Relaxed structures from a DFT study of Mg in place of Hf at the 180° domain wall on (010) in polar orthorhombic (Pca21) Hf0.5Zr0.5O2

They can include metastable forms and reference structures, such as a clean host or a free molecule. Learned potentials proposed many of the starting structures, and made any amorphous part.

The defect with the wall at one place (Hf27MgO112Zr28, charge -2), relaxed in r2SCAN+rVV10:
168
Lattice="5.0629 5.2509 0 -5.0629 5.2509 0 0.001 0.0001 35.2089" pbc="T T T"
O -1.214 1.374 0.22
O -3.762 6.503 0.223
O 1.301 6.502 0.223
O -1.214 6.625 0.22
Hf 0.083 2.802 1.152
Zr -2.45 5.075 1.158
Zr 2.612 5.075 1.158
Hf 0.083 8.053 1.152
O -3.102 3.272 2.109
O 1.961 3.272 2.109
O -0.561 4.556 2.137
O -0.561 9.807 2.137
O -0.546 1.927 2.871
O -3.09 5.904 2.895
O 1.973 5.903 2.895
O -0.546 7.178 2.871
Hf 0.114 0.169 3.863
Hf 0.114 5.42 3.863
Zr -2.417 7.709 3.857
Zr 2.646 7.709 3.857
O -1.135 3.849 4.817
O -3.682 4.025 4.814
O 1.381 4.025 4.815
O -1.135 9.1 4.817
O -1.148 1.224 5.216
O -1.148 6.475 5.216
O -3.694 6.65 5.218
O 1.368 6.65 5.218
Hf 0.114 2.793 6.208
Zr -2.418 5.085 6.217
Zr 2.646 5.085 6.217
Hf 0.114 8.045 6.208
O -3.111 3.291 7.161
O 1.952 3.291 7.162
O -0.57 4.54 7.188
O -0.568 9.792 7.188
O -0.582 1.904 7.875
O -3.126 5.927 7.901
O 1.937 5.928 7.9
O -0.583 7.154 7.874
Hf 0.11 0.164 8.919
Hf 0.109 5.416 8.916
Zr -2.422 7.716 8.914
Zr 2.642 7.717 8.914
O 1.389 4.037 9.849
O -1.126 3.842 9.855
O -3.672 4.037 9.851
O -1.127 9.09 9.851
O -1.159 1.222 10.24
O -1.158 6.471 10.241
O -3.705 6.656 10.246
O 1.358 6.656 10.243
Hf 0.113 2.798 11.27
Zr -2.414 5.086 11.283
Zr 2.643 5.088 11.276
Hf 0.112 8.042 11.271
O -3.115 3.29 12.195
O 1.951 3.289 12.194
O -0.569 4.546 12.228
O -0.57 9.798 12.212
O -0.606 1.899 12.903
O -3.149 5.933 12.938
O 1.913 5.933 12.931
O -0.606 7.148 12.91
Hf 0.085 0.166 13.966
Hf 0.098 5.419 13.995
Zr -2.447 7.718 13.977
Zr 2.614 7.716 13.977
O -1.146 3.846 14.884
O -3.7 4.03 14.874
O 1.382 4.031 14.888
O -1.145 9.1 14.857
O -1.184 1.23 15.268
O 1.328 1.393 15.294
O -1.182 6.494 15.298
O 1.337 6.652 15.286
Hf 0.076 2.779 16.331
Zr -2.443 5.087 16.322
Hf 0.094 8.084 16.329
Zr 2.671 5.071 16.352
O -3.106 3.275 17.209
O 1.92 3.277 17.235
O -0.566 4.566 17.232
O -0.602 9.789 17.23
O -0.643 1.928 17.961
O -3.029 5.92 17.998
O 1.884 5.909 18.003
O -0.573 7.187 18.002
Mg 0.166 0.184 18.905
Hf 0.041 5.427 18.976
Zr -2.486 7.689 18.992
Zr 2.611 7.674 18.982
O -1.208 3.893 19.909
O -3.756 3.964 19.919
O 1.292 3.997 19.918
O -1.257 9.058 19.998
O -1.235 1.317 20.431
O 1.333 1.385 20.376
O -1.195 6.473 20.358
O 1.302 6.596 20.353
Zr -2.522 5.068 21.229
Zr 2.636 5.079 21.236
Hf 0.065 8.063 21.236
Hf 0.052 2.78 21.254
O -3.131 3.277 22.269
O 1.924 3.288 22.278
O -0.603 4.541 22.282
O -0.565 9.806 22.299
O -0.56 7.19 23.034
O -0.544 1.949 23.069
O -3.103 5.884 23.066
O 1.971 5.886 23.062
Hf 0.086 5.422 23.935
Zr -2.448 7.695 23.939
Zr 2.618 7.693 23.947
Hf 0.091 0.178 23.972
O -3.743 3.884 24.95
O 1.318 3.886 24.951
O -1.196 3.987 24.951
O -1.197 9.238 24.952
O -1.164 1.241 25.41
O -1.16 6.49 25.395
O -3.708 6.629 25.4
O 1.353 6.629 25.393
Hf 0.051 2.8 26.278
Zr -2.476 5.075 26.28
Zr 2.579 5.074 26.28
Hf 0.049 8.045 26.276
O -1.821 3.276 27.285
O -4.365 4.545 27.311
O 0.698 4.545 27.314
O -1.823 8.524 27.283
O 0.667 7.184 28.049
O 0.665 1.934 28.051
O -1.852 5.891 28.075
O 3.207 5.889 28.077
Hf 0.013 0.169 28.988
Hf 0.014 5.421 28.992
Zr -2.518 7.7 28.98
Zr 2.546 7.7 28.98
O 1.284 3.855 29.988
O -1.232 4.011 29.985
O 3.831 4.011 29.985
O 1.284 9.105 29.987
O -1.252 1.39 30.402
O -3.799 6.475 30.399
O 1.263 6.476 30.4
O -1.252 6.641 30.402
Hf 0.019 2.792 31.33
Zr -2.513 5.08 31.334
Zr 2.55 5.08 31.334
Hf 0.019 8.043 31.33
O -1.844 3.277 32.311
O 0.674 4.549 32.335
O -1.844 8.528 32.311
O 0.674 9.8 32.335
O 0.68 1.933 33.074
O -1.842 5.892 33.102
O 3.221 5.892 33.102
O 0.68 7.184 33.074
Hf 0.038 0.177 34.041
Hf 0.038 5.428 34.041
Zr -2.491 7.698 34.035
Zr 2.572 7.698 34.035
O -1.182 3.879 34.986
O -3.729 3.998 34.988
O 1.334 3.997 34.988
O -1.182 9.13 34.986
